Relaxed point defects in Ag2TeO2F4 (Pbcn)

Each is one defect in a periodic cell, named by the atoms that it adds and removes. Nearby atoms may have rearranged, and its site needn't be the most stable one. Unless it was free, the lattice is the bulk crystal's, which may come from another functional.

One interstitial O atom (Ag32F64O33Te16, charge -1, atomic moments summing to 1 μB), loosely relaxed in r2SCAN+rVV10:
145
Lattice="-9.4335 0 6.3367 9.4335 0 6.3367 0 17.0541 0" pbc="T T T"
F -1.259 5.031 0.855
F -1.312 7.873 0.941
Ag 0.214 1.442 1.534
Te -0.152 6.452 1.562
Ag -0.026 11.563 1.555
Te 2.323 14.919 1.619
Te -2.327 15.015 1.571
F 1.009 5.06 2.205
F 1.046 7.768 2.303
F -3.43 13.624 2.346
F 1.202 13.562 2.425
F -3.451 16.332 2.418
F 1.246 16.343 2.367
F -3.564 7.732 2.506
F -3.558 4.997 2.568
O 1.805 2.319 2.921
O 3.513 6.109 2.943
O -1.268 14.917 3.049
O -3.232 2.014 3.149
O -1.088 6.379 3.134
O 3.343 14.908 3.129
O -3.732 10.736 3.211
O 1.048 10.664 3.281
F -1.153 9.197 3.801
F 3.606 11.896 3.784
F -0.95 3.169 3.861
F -1.157 11.944 3.877
F 3.623 0.692 3.958
F -1.238 0.551 4.141
F -5.979 0.688 4.097
F -5.894 3.366 4.075
F 3.775 3.469 4.111
F 3.539 9.169 4.094
Te 2.509 2.111 4.615
Te -2.274 2.054 4.709
Ag 2.317 7.138 4.65
Te -0.104 10.534 4.69
Te -4.831 10.646 4.664
Te 4.676 10.571 4.729
Ag -2.375 13.902 4.727
Ag 0.057 15.601 4.71
Ag -0.011 5.391 4.761
Ag 4.693 5.641 4.829
Ag -2.49 7.033 4.831
Ag 2.316 13.682 4.783
Ag -4.687 15.712 4.76
Ag 4.694 15.663 4.763
Te -7.042 2.068 4.912
Ag 7.288 7.09 4.921
Ag -4.909 5.456 5.031
F 1.22 0.81 5.132
F -3.22 3.675 5.147
F 1.364 3.47 5.338
F 6.141 3.499 5.315
F -3.753 9.253 5.389
F -3.555 0.829 5.477
F 6.081 0.77 5.509
F 1.003 9.167 5.469
F -3.748 12.022 5.507
F 5.71 12.041 5.484
F 0.906 11.896 5.631
F -8.159 0.682 5.676
F 5.743 9.28 5.673
F -8.049 3.491 5.769
O 8.309 2.225 5.975
O -1.28 10.502 6.096
O -5.905 10.687 6.133
O 3.346 2.026 6.241
O 8.248 10.75 6.193
O 3.549 10.77 6.159
O -1.464 2.199 6.345
O -8.778 6.508 6.27
O -6.03 2.094 6.433
O 1.237 6.232 6.435
O 1.332 15.013 6.391
O 6.049 15.02 6.423
O -8.175 14.881 6.472
O -3.439 14.873 6.455
O 5.811 6.303 6.572
F -6.091 6.906 6.691
O -3.267 7.089 6.885
O -4.801 4.868 7.098
F -0.734 7.872 7.12
F -1.259 13.513 7.068
F 8.169 13.629 7.076
F 3.472 13.679 7.077
F -5.973 16.23 7.111
F -1.289 16.285 7.101
F 3.473 16.382 7.11
F -1.029 5.115 7.163
F -6.044 13.508 7.189
F 8.197 16.423 7.165
F 3.708 4.915 7.345
F 3.688 7.696 7.262
Ag -2.982 3.457 7.695
Ag 7.189 2.895 7.768
Ag -2.646 9.308 7.838
Ag 4.666 11.714 7.85
Ag -4.676 1.102 7.885
Ag -0.125 1.312 7.922
Ag 4.777 1.264 7.872
Te 0.192 6.402 7.929
Ag -7.151 9.786 7.863
Ag 2.422 9.8 7.851
Ag 6.944 9.886 7.894
Ag -0.231 10.938 7.883
Ag -4.655 11.444 7.855
Te -2.329 14.871 7.907
Te 2.343 15.024 7.903
Ag 2.292 2.811 7.971
Te -4.616 6.603 8.038
F -5.177 8.536 8.028
Ag -6.334 3.756 8.065
Te 4.778 6.336 8.077
F 1.197 4.95 8.732
F 1.413 7.736 8.652
F -3.399 13.473 8.708
F 1.288 13.621 8.661
F 1.245 16.413 8.683
F -3.461 16.181 8.77
F -3.389 5.343 9.083
O -3.346 1.961 9.436
O -1.235 14.86 9.366
O 3.407 15 9.387
O -0.774 6.531 9.457
F -3.639 7.629 9.487
O 3.745 6.368 9.593
O -3.642 10.538 9.63
O 0.996 10.626 9.599
O 1.283 2.158 9.799
F -1.214 3.322 9.875
F -1.183 0.612 10.189
F 3.501 9.31 10.155
F -1.172 11.971 10.173
F 3.534 12.05 10.186
F -1.149 9.223 10.341
Te -2.273 2.055 10.895
Ag 2.088 7.242 10.991
Ag -0.118 5.049 11.07
Te -0.098 10.647 11.069
Ag -2.349 13.929 11.079
Ag 2.346 13.983 11.081
Ag 0 15.719 11.102
F 0.974 12.065 11.826
F 1.013 9.338 11.94

One interstitial Ag atom (Ag33F64O32Te16, charge +1), relaxed in r2SCAN+rVV10:
145
Lattice="-9.4335 0 6.3367 9.4335 0 6.3367 0 17.0541 0" pbc="T T T"
Ag -0.066 1.311 1.549
Te -0.121 6.45 1.518
Ag 2.302 3.039 1.586
Ag -2.351 9.886 1.672
Ag 2.486 9.65 1.797
Ag 0.102 11.522 1.752
F 0.921 4.996 2.236
F 1.32 13.549 2.27
F 1.025 7.769 2.355
F -3.48 16.28 2.38
F 1.268 16.332 2.427
F -3.38 13.573 2.452
O 3.393 6.108 2.916
O 3.466 14.828 2.915
O -1.144 6.407 3.031
O -1.243 14.949 3.024
O -3.532 2.079 3.226
O 1.229 2.045 3.292
O -3.61 10.66 3.399
O 1.309 10.764 3.443
F -1.347 3.429 3.773
F 3.402 0.607 3.931
F -1.332 0.706 3.856
F 3.409 3.356 3.906
F -0.92 9.369 3.995
F 3.684 9.17 4.083
F -5.684 9.184 4.184
F -5.729 11.98 4.174
F 3.788 11.994 4.178
F -0.859 12.095 4.157
Ag 2.274 7.132 4.632
Ag 2.3 13.988 4.643
Te 2.331 1.992 4.744
Te -2.417 2.08 4.669
Ag -0.044 5.274 4.655
Ag 4.58 5.36 4.686
Ag -4.714 5.552 4.682
Ag -2.41 7.298 4.668
Ag 4.722 15.673 4.725
Ag -4.736 15.78 4.67
Ag -0.041 15.809 4.734
Te 4.87 10.503 4.828
Ag -2.349 14.062 4.757
Te -4.602 10.613 4.933
Te 0.195 10.653 4.887
F -3.484 0.728 5.535
F 5.99 0.685 5.491
F 5.922 3.447 5.534
F -3.448 3.508 5.464
F 6.03 9.13 5.502
F 1.218 0.661 5.594
F -8.204 0.766 5.578
F 1.286 3.393 5.573
F -8.152 3.482 5.59
F 1.222 9.215 5.64
F 6.03 11.851 5.561
F -8.233 12.094 5.63
F -3.421 9.292 5.694
F -3.501 12.042 5.681
F 1.28 11.926 5.821
F -8.151 9.37 5.914
O -1.286 2.15 6.102
O 8.139 2.159 6.124
O 3.427 2.028 6.201
O -5.99 2.118 6.188
O -8.523 6.47 6.347
O -0.936 10.597 6.339
O 1.13 6.176 6.362
O 5.751 6.26 6.37
O 3.908 10.504 6.374
O 8.449 10.784 6.362
O 1.188 14.847 6.377
O 6.016 14.847 6.434
O -8.257 15.035 6.419
O -3.678 6.393 6.485
O -5.592 10.594 6.46
O -3.47 14.988 6.471
F -1.013 7.711 6.799
F -6.027 13.748 6.84
F -5.865 4.932 6.894
F 3.569 7.656 6.913
F 8.202 5.108 7.027
F 3.389 13.51 6.963
F 3.399 16.213 6.993
F 3.631 4.925 7.099
F -1.106 4.988 7.111
F -5.941 7.662 7.062
F 8.218 7.86 7.119
F -1.335 13.613 7.142
F 8.188 13.561 7.125
F -6.043 16.423 7.072
F -1.283 16.402 7.107
F 8.131 16.356 7.077
Ag -2.398 2.979 7.832
Ag 6.974 3.047 7.836
Te 0.021 6.39 7.788
Te 4.675 6.371 7.836
Te 2.298 14.858 7.826
Te -7.112 15.027 7.836
Ag 4.661 1.172 7.882
Ag -4.777 1.314 7.906
Ag 0.016 1.313 7.866
Ag 2.337 3.026 7.91
Te -4.869 6.27 7.859
Ag -2.469 11.551 7.86
Te 7.097 14.951 7.899
Te -2.379 15.055 7.93
Ag 4.736 11.756 8.042
Ag 0.222 10.734 8.077
Ag 2.829 9.599 8.185
Ag -5.283 11.967 8.196
F 1.135 7.802 8.509
F 5.719 7.822 8.562
Ag -2.062 8.958 8.583
F 1.266 13.455 8.64
F -3.778 4.893 8.665
F 5.76 5.053 8.738
F 1.249 16.249 8.654
F 1.005 5.051 8.774
F -3.457 13.646 8.781
F -3.49 16.388 8.758
F -3.924 7.603 8.887
O -1.097 6.638 9.219
O 3.579 6.436 9.297
O 3.434 14.815 9.262
O -1.297 14.993 9.394
O -3.521 2.136 9.575
O 1.222 2.158 9.634
O -3.676 10.524 9.551
O 1.293 10.479 9.852
F 3.385 0.705 10.242
F -1.291 0.791 10.153
F -1.402 3.539 10.181
F 3.403 3.495 10.258
F -0.938 11.836 10.278
F -0.824 9.089 10.678
Te -2.416 2.099 11.023
Ag -0.036 5.332 11.001
Ag 2.259 7.256 11.023
Ag 2.244 14.173 10.984
Te 2.343 2.103 11.076
Ag -2.317 6.989 11.11
Ag -2.214 13.872 11.105
Ag -0.068 15.914 11.061
Te 0.176 10.618 11.304

F in place of one O atom (Ag32F65O31Te16, charge +1), loosely relaxed in r2SCAN+rVV10:
144
Lattice="-9.4335 0 6.3367 9.4335 0 6.3367 0 17.0541 0" pbc="T T T"
F -1.181 5.144 1.022
F -1.221 7.862 1.005
Ag -0.01 1.369 1.598
Ag 2.425 3.046 1.645
Te 0.022 6.532 1.601
Ag -0.003 11.674 1.578
Te -2.334 14.989 1.585
Te 2.331 14.998 1.582
F 1.21 5.126 2.186
F 1.234 7.898 2.212
F -3.398 13.579 2.381
F 1.257 13.62 2.42
F -3.448 16.311 2.444
F 1.254 16.405 2.357
O 3.65 6.328 2.957
O -1.248 14.927 3.049
O 3.399 14.989 3.059
O -3.49 2.092 3.276
O -0.73 6.512 3.281
O 1.092 10.647 3.27
O -3.643 10.654 3.272
O 1.239 2.26 3.391
F -1.354 3.481 3.837
F -1.254 0.741 3.906
F 3.418 0.742 3.939
F -1.114 9.267 3.882
F 3.647 9.254 3.906
F -5.783 12.001 3.943
F 3.664 12.01 3.933
F 3.439 3.516 4.003
F -5.809 9.242 3.959
F -1.048 11.993 3.992
Ag 2.296 7.281 4.504
Ag 0.302 5.099 4.575
Ag -2.391 7.234 4.648
Te -2.373 2.084 4.716
Te 7.036 2.082 4.725
Ag -4.7 5.438 4.709
Ag 4.705 5.59 4.717
Te 0.019 10.566 4.741
Ag 2.322 13.907 4.745
Ag 0.011 15.765 4.746
Te -7.077 2.07 4.81
Te 2.388 2.107 4.803
Ag -7.052 7.197 4.816
Te -4.703 10.608 4.752
Te 4.725 10.613 4.755
Ag -7.065 13.948 4.752
Ag -2.356 13.956 4.75
Ag -4.714 15.73 4.754
Ag 4.714 15.701 4.752
Ag 7.1 7.282 4.881
F -3.451 3.458 5.546
F 6.005 3.524 5.497
F 1.102 9.125 5.478
F -8.186 0.722 5.618
F -3.41 0.71 5.571
F 5.967 0.738 5.587
F 1.283 0.751 5.608
F -3.605 9.243 5.556
F 5.812 9.247 5.585
F 1.115 11.918 5.595
F -3.604 11.982 5.565
F 5.79 11.997 5.594
F -8.124 3.452 5.679
F 1.355 3.498 5.752
O -1.235 2.198 6.146
O 3.512 2.118 6.24
O 8.159 2.211 6.161
O -1.02 10.54 6.237
O 3.625 10.634 6.207
O 8.367 10.634 6.21
O -5.767 10.669 6.229
O -5.965 2.097 6.253
O -8.623 6.515 6.29
O -3.553 6.39 6.404
O -8.181 14.929 6.45
O 5.754 6.368 6.466
O -3.45 14.935 6.468
O 1.255 14.934 6.456
O 6.019 14.973 6.453
F 1.081 6.532 6.613
F -5.758 5.05 6.999
F -0.974 5.151 7.016
F -5.775 7.761 7.048
F 3.552 5.063 7.085
F 3.556 7.785 7.077
F -6.028 13.593 7.129
F -1.3 13.576 7.097
F 3.426 13.598 7.081
F 8.176 13.615 7.078
F -5.986 16.32 7.064
F 3.447 16.332 7.07
F -1.27 16.35 7.096
F 8.168 16.395 7.141
F -1.032 7.803 7.154
Te -4.666 6.406 7.849
Ag -4.761 1.191 7.938
Ag 4.752 1.181 7.922
Ag -0.012 1.257 7.933
Ag -2.411 2.87 7.865
Ag 6.985 3.058 7.872
Te 4.64 6.427 7.913
Ag 2.383 9.848 7.931
Ag -7.033 9.938 7.895
Ag -2.387 9.878 7.908
Ag 7.041 9.939 7.911
Ag -4.681 11.686 7.923
Ag 0.004 11.67 7.911
Ag 4.679 11.672 7.923
Te -2.354 14.979 7.925
Te 2.352 14.981 7.913
Ag 2.419 2.873 8
Te -0.111 6.446 8.083
F -3.616 5.003 8.654
F 5.728 5.043 8.734
F 1.035 5.079 8.691
F -3.611 7.777 8.69
F 5.757 7.775 8.72
F 1.29 13.591 8.745
F 1.27 16.358 8.731
F 1.038 7.758 8.809
F -3.436 13.608 8.767
F -3.448 16.333 8.758
O 3.556 6.396 9.377
O -1.255 14.936 9.378
O 3.448 14.948 9.369
O -1.21 6.345 9.503
O -3.514 2.098 9.618
O 1.078 10.608 9.597
O -3.607 10.659 9.639
O 1.237 2.161 9.702
F -1.318 3.405 10.119
F -1.313 0.698 10.28
F 3.415 0.703 10.306
F 3.421 3.46 10.318
F -1.087 9.212 10.276
F -1.06 11.978 10.255
Te 0.013 10.589 11.078
Ag -2.335 13.922 11.093
Ag -0.006 15.75 11.092
Ag -0.248 5.13 11.256
F 1.121 9.249 11.903
F 1.09 11.983 11.88

F in place of one Ag atom (Ag31F65O32Te16, charge -2), relaxed in r2SCAN+rVV10:
144
Lattice="-9.4335 0 6.3367 9.4335 0 6.3367 0 17.0541 0" pbc="T T T"
F -1.063 4.933 0.753
Ag -0.016 1.224 1.591
Ag -2.354 3.084 1.621
Te -0.013 6.343 1.585
F 0.034 9.879 1.555
Ag -2.112 10.101 1.595
Ag 2.167 10.074 1.598
Te -2.379 14.912 1.643
F 1.367 13.522 2.332
F 1.027 4.913 2.398
F 1.139 7.581 2.441
F -3.453 16.322 2.431
F 1.251 16.267 2.372
F -3.614 7.795 2.484
F -3.516 13.6 2.483
O -1.111 6.276 3.047
O 3.59 6.498 3.021
O 3.474 14.93 2.994
O -1.321 14.898 3.128
O -3.442 2.142 3.325
O 1.281 2.082 3.267
O -3.545 10.66 3.335
F -0.68 11.682 3.536
F 3.829 9.241 3.771
F 3.468 0.712 3.929
F 3.426 3.46 3.933
F -5.774 9.242 3.892
O 1.494 9.989 3.902
F 3.657 12.035 3.854
F -1.264 0.725 3.987
F -1.292 3.478 4.014
F -1.016 9.081 4.303
Te 2.365 2.082 4.737
Ag 0.105 5.544 4.747
Ag -2.401 7.143 4.723
Te -4.719 10.627 4.742
Te 4.714 10.646 4.724
Te -2.367 2.08 4.798
Te 7.061 2.089 4.774
Ag -4.735 5.368 4.762
Ag 4.712 6.245 4.761
Ag -7.05 7.163 4.792
Ag 2.117 7.765 4.773
Ag -1.944 13.412 4.777
Ag 2.441 13.984 4.754
Ag 6.996 13.986 4.751
Ag -4.715 15.592 4.754
Ag 0.002 15.707 4.772
Ag 4.717 15.762 4.756
Te 0.086 10.553 4.868
F -8.182 0.731 5.534
F 1.253 0.718 5.54
F -8.153 3.483 5.495
F 1.267 3.46 5.543
F 1.065 12.122 5.496
F -3.481 0.722 5.582
F 5.958 0.716 5.579
F -3.461 3.46 5.618
F 5.995 3.466 5.571
F 5.587 9.192 5.613
F -3.651 9.263 5.608
O 7.913 10.035 5.631
F 5.751 12.038 5.619
F -3.736 12.053 5.616
F -8.754 11.707 5.959
O -5.893 10.666 6.147
O 3.551 10.715 6.135
O -1.225 11.082 6.054
O 3.418 2.091 6.225
O 8.139 2.093 6.248
O -6 2.152 6.185
O -3.19 14.927 6.216
O -1.321 2.126 6.287
F 0.805 9.458 6.347
O -3.642 6.37 6.448
O -8.114 14.908 6.378
O 1.423 15.03 6.44
O -8.347 6.29 6.462
O 1.127 6.466 6.483
O 5.831 6.491 6.503
O 5.958 14.921 6.511
F -5.829 7.805 7.039
F -5.918 13.62 7.016
F -5.8 5.066 7.136
F -1.036 5.079 7.071
F 3.648 5.142 7.066
F 8.273 7.602 7.087
F -1.142 7.794 7.07
F -1.106 13.709 7.144
F -5.985 16.337 7.078
F 8.176 16.255 7.139
F -1.193 16.416 7.12
F 3.629 7.895 7.216
F 8.064 13.509 7.175
F 3.413 13.57 7.31
F 3.545 16.347 7.315
Ag -2.422 9.97 7.74
Te -2.339 15.03 7.823
Ag -4.744 1.35 7.909
Ag 4.739 1.334 7.937
Ag -0.003 1.387 7.924
Ag -7.098 3.07 7.891
Ag 2.39 3.223 7.885
Te -4.734 6.488 7.904
Te -0.007 6.493 7.917
Ag -4.795 11.546 7.92
Ag 4.797 11.477 7.878
Ag -0.013 11.667 7.928
Te -7.06 14.928 7.865
Ag -2.393 3.238 7.963
Te 4.719 6.487 7.953
Te 2.342 15.012 8.019
Ag 2.404 9.955 8.108
F -3.412 13.591 8.539
F -3.543 16.364 8.521
F -3.631 7.887 8.636
F 1.029 5.077 8.75
F 5.771 5.058 8.729
F 1.11 13.697 8.707
F 1.2 16.405 8.717
F -3.669 5.138 8.791
F 1.118 7.797 8.775
O -1.141 6.446 9.351
O 3.62 6.377 9.405
O -1.423 15.05 9.405
F -0.847 9.45 9.533
O -3.421 2.095 9.619
O 1.308 2.123 9.563
O 3.197 14.92 9.627
O -3.545 10.76 9.664
O 1.203 11.059 9.787
F 3.449 3.457 10.225
F 3.709 12.017 10.171
F -1.258 0.724 10.314
F 3.466 0.72 10.27
F -1.273 3.465 10.304
F -1.069 12.134 10.34
Te -0.105 10.561 10.99
Te 2.355 2.08 11.052
Ag -0.102 5.544 11.088
Ag -2.092 7.745 11.082
Ag 1.969 13.412 11.074
Ag 0.002 15.708 11.069
F 0.98 9.078 11.552

F in place of one Ag atom (Ag31F65O32Te16, charge -1, atomic moments summing to 1 μB), loosely relaxed in r2SCAN+rVV10:
144
Lattice="-9.4335 0 6.3367 9.4335 0 6.3367 0 17.0541 0" pbc="T T T"
F -1.095 4.964 0.765
F -1.148 7.666 0.776
Ag -2.058 10.233 1.542
Ag -0.013 1.198 1.589
Ag -2.367 3.065 1.62
Te -0.017 6.36 1.575
F 0.025 9.993 1.573
Te -2.385 14.891 1.63
Ag 2.117 10.161 1.659
F 1.39 13.488 2.343
F 1.052 4.952 2.381
F 1.128 7.648 2.382
F -3.581 7.827 2.449
F 1.276 16.246 2.403
F -3.461 16.29 2.429
F -3.5 13.574 2.493
O 3.576 6.5 3.026
O 3.502 14.894 2.987
O -1.08 6.303 3.059
O -1.293 14.896 3.089
O 1.279 2.1 3.264
O -3.453 2.156 3.337
O -3.571 10.666 3.311
F -0.739 11.698 3.523
F 3.829 9.26 3.779
O 1.507 10.06 3.8
F 3.469 0.724 3.915
F 3.421 3.476 3.943
F -5.786 9.254 3.927
F -5.745 11.996 3.868
F 3.665 12.046 3.865
F -1.27 0.736 3.97
F -1.295 3.488 4.016
F -0.989 9.105 4.198
Te 2.365 2.088 4.732
Ag 0.137 5.514 4.743
Ag -2.387 7.133 4.716
Ag 2.161 7.687 4.719
Te 4.723 10.664 4.731
Ag 6.984 14.057 4.746
Te -2.365 2.088 4.801
Te 7.06 2.085 4.777
Ag -4.733 5.332 4.756
Ag 4.704 6.125 4.758
Ag -7.071 7.145 4.792
Te -4.717 10.622 4.751
Te 0.093 10.562 4.82
Ag -1.966 13.506 4.771
Ag 2.444 14.066 4.754
Ag -4.715 15.64 4.753
Ag -0.004 15.748 4.773
Ag 4.718 15.809 4.753
F 1.059 12.122 5.443
F 1.258 0.715 5.531
F -8.152 3.481 5.494
F -8.17 0.732 5.552
F -3.473 0.726 5.589
F 5.957 0.723 5.598
F -3.449 3.464 5.64
F 1.267 3.455 5.554
F 6.005 3.478 5.56
F 5.613 9.21 5.602
F -3.63 9.279 5.591
F -3.709 12.032 5.599
F 5.752 12.043 5.639
O 7.907 10.134 5.747
F -8.68 11.724 5.978
O 3.556 10.716 6.14
O -1.186 11.017 6.065
O 3.42 2.086 6.219
O 8.144 2.105 6.247
O -5.988 2.163 6.173
F 0.89 9.417 6.194
O -5.861 10.675 6.189
O -3.221 14.907 6.237
O -1.307 2.117 6.283
O -8.381 6.302 6.432
O -3.688 6.434 6.425
O -8.145 14.905 6.416
O 1.13 6.488 6.485
O 5.836 6.487 6.491
O 5.929 14.884 6.516
O 1.381 14.963 6.457
F -5.933 13.596 7.005
F -5.829 5.101 7.123
F -1.05 5.103 7.051
F 3.655 5.158 7.088
F -1.124 7.83 7.07
F -5.869 7.852 7.075
F -1.138 13.647 7.132
F 8.15 16.233 7.104
F -5.98 16.307 7.077
F -1.189 16.365 7.11
F 3.653 7.912 7.197
F 8.04 13.471 7.164
F 3.408 13.528 7.294
F 3.517 16.312 7.275
Ag -2.386 9.922 7.774
Te -2.339 14.992 7.83
Ag -4.738 1.324 7.903
Ag -0.003 1.344 7.922
Ag 4.728 1.306 7.945
Ag -7.084 3.063 7.889
Ag 2.38 3.202 7.883
Te -4.76 6.518 7.896
Te -0.012 6.5 7.912
Ag 4.76 11.441 7.889
Ag -4.763 11.535 7.93
Ag -0.007 11.62 7.928
Te -7.055 14.908 7.875
Ag -2.389 3.218 7.963
Te 4.736 6.509 7.955
Te 2.344 14.97 8.011
Ag 2.369 9.891 8.095
F -3.416 13.562 8.554
F -3.515 16.337 8.55
F 1.026 5.085 8.745
F 5.792 5.083 8.731
F -3.656 7.903 8.652
F 1.14 13.638 8.726
F 1.199 16.35 8.725
F -3.686 5.155 8.753
F 1.091 7.819 8.785
O -1.151 6.452 9.341
O 3.652 6.429 9.418
O -1.386 14.991 9.389
O -3.425 2.083 9.626
O 1.295 2.103 9.568
O 3.235 14.897 9.599
F -0.929 9.409 9.709
O -3.534 10.784 9.671
O 1.17 10.988 9.781
F 3.434 3.456 10.203
F -1.267 0.711 10.323
F 3.465 0.718 10.264
F -1.27 3.444 10.283
F -1.048 12.142 10.396
Te 2.354 2.08 11.049
Te -0.103 10.578 11.047
Ag -0.129 5.482 11.076
Ag -2.152 7.626 11.123
Ag 1.996 13.515 11.079
Ag 0.005 15.743 11.067
F 0.956 9.108 11.672

F in place of one Te atom (Ag32F65O32Te15, charge +1), loosely relaxed in r2SCAN+rVV10:
144
Lattice="-9.4335 0 6.3367 9.4335 0 6.3367 0 17.0541 0" pbc="T T T"
F -0.861 4.533 0.584
F -1.275 13.464 0.947
Ag 0.086 1.113 1.616
Ag 1.77 3.557 1.56
Ag 0.025 10.715 1.653
Te -2.267 14.926 1.667
F 1.379 8.6 1.833
Ag -2.314 9.202 1.758
Ag -1.866 3.311 1.891
F 1.349 13.441 2.251
F 1.31 16.211 2.344
F -3.318 16.365 2.403
F -3.564 7.328 2.515
O 3.473 6.437 2.745
F -3.332 13.665 2.692
O -3.652 10.496 2.797
F 0.588 4.63 2.973
O 3.476 14.797 2.997
O -1.121 15.043 3.082
O 1.419 1.975 3.245
O -3.206 2.176 3.22
O 0.974 10.599 3.521
F 3.408 11.847 3.776
F 3.415 3.505 3.897
Ag 1.488 7.977 3.868
F -1.089 12.175 3.9
F 3.522 0.612 4.035
F -1.073 0.91 4.037
F -5.921 3.332 4.123
O -0.268 6.942 4.14
F -1.312 9.459 4.156
F -5.977 0.698 4.299
F -1.517 3.745 4.337
F 3.464 9.055 4.271
Te -4.604 10.649 4.37
Ag -4.478 5.241 4.598
Ag 4.455 6.17 4.596
Te 2.467 2.063 4.731
Te 4.55 10.604 4.691
Ag 2.296 13.955 4.695
Ag 0.16 15.932 4.719
Ag 0.519 5.317 4.846
Ag 7.067 7.585 4.817
Ag -4.761 15.628 4.803
Ag 4.677 15.605 4.819
Te -7.155 2.083 4.907
Te -2.366 2.071 4.861
Te -0.19 10.831 4.91
Ag 7.117 14.151 4.853
Ag -2.178 14.277 4.862
Te 6.91 1.997 5.001
Ag -2.152 7.18 4.986
F -3.512 12.08 4.962
F 5.698 12.096 5.131
F -3.627 9.269 5.287
F -3.387 0.557 5.408
F 1.283 3.461 5.556
F 5.767 9.434 5.617
F 5.841 0.561 5.711
F 1.321 0.81 5.662
F -3.712 3.143 5.713
F -8.213 11.892 5.702
F 0.947 12.183 5.669
O -8.55 6.587 5.786
F 5.927 3.379 5.857
F 0.795 9.486 5.898
O -5.58 10.967 5.892
O 3.513 2.191 6.215
O 8.384 10.714 6.211
O 5.674 6.35 6.325
O 3.65 10.875 6.257
O -1.351 11.016 6.305
O -8.04 14.865 6.335
O -1.377 2.112 6.391
O -3.508 6.158 6.376
O 1.3 15.08 6.44
O 7.958 1.902 6.5
O -3.467 14.876 6.546
O -6.39 2.173 6.574
O 0.993 6.317 6.591
O 5.96 14.719 6.636
F -5.685 7.59 6.668
F 8.072 7.962 6.791
F 3.459 5.036 6.895
F -5.715 4.881 6.951
F -5.893 13.535 6.995
F 3.399 13.672 7.003
F 8.216 16.181 7.004
F -8.127 6.137 7.097
Ag -6.767 9.75 7.094
F -5.937 16.273 7.106
F 3.517 16.427 7.108
F -1.199 13.751 7.154
F -1.364 16.443 7.171
F 3.659 7.81 7.293
F -1.119 4.951 7.425
F -1.149 7.694 7.411
Ag 5.145 12.071 7.571
Te 4.628 6.245 7.817
Te -4.712 6.307 7.75
Ag -4.591 11.73 7.807
Ag -2.41 9.831 7.883
Ag 2.363 9.949 7.887
Te -7.027 14.855 7.851
Te 2.394 15.065 7.896
Ag -4.889 1.309 8.033
Ag 4.777 1.308 8.028
Ag 2.443 2.994 7.984
Ag -0.1 11.774 8.01
Te -2.371 15.036 7.998
Ag -0.047 1.308 8.062
Ag -2.504 2.939 8.117
Te -0.005 6.332 8.13
F 5.655 4.733 8.456
F -3.677 7.731 8.523
F 1.286 13.705 8.709
F -3.703 5.027 8.762
F 1.135 7.727 8.795
F -3.323 13.558 8.828
F -3.531 16.343 8.802
F 1.343 16.424 8.771
F 1.067 4.975 8.934
O 3.608 6.054 9.318
O 3.506 14.946 9.335
O -3.978 10.356 9.46
O -1.275 15.056 9.452
O 1.109 10.865 9.604
O 1.351 2.076 9.669
O -0.987 6.412 9.695
F 3.718 11.918 9.793
O -3.579 2.094 9.851
F 3.616 9.252 10.144
F -1.197 9.571 10.124
F -1.358 0.748 10.441
F -0.977 12.251 10.416
F -1.429 3.446 10.56
Ag 2.515 7.12 10.865
Ag 2.462 13.737 10.988
Te 0.023 10.735 11.064
Ag 0.121 15.737 11.055
Ag -0.615 5.335 11.453
F 1.007 9.19 11.62
F 1.198 3.583 11.796
F 1.071 0.749 11.939
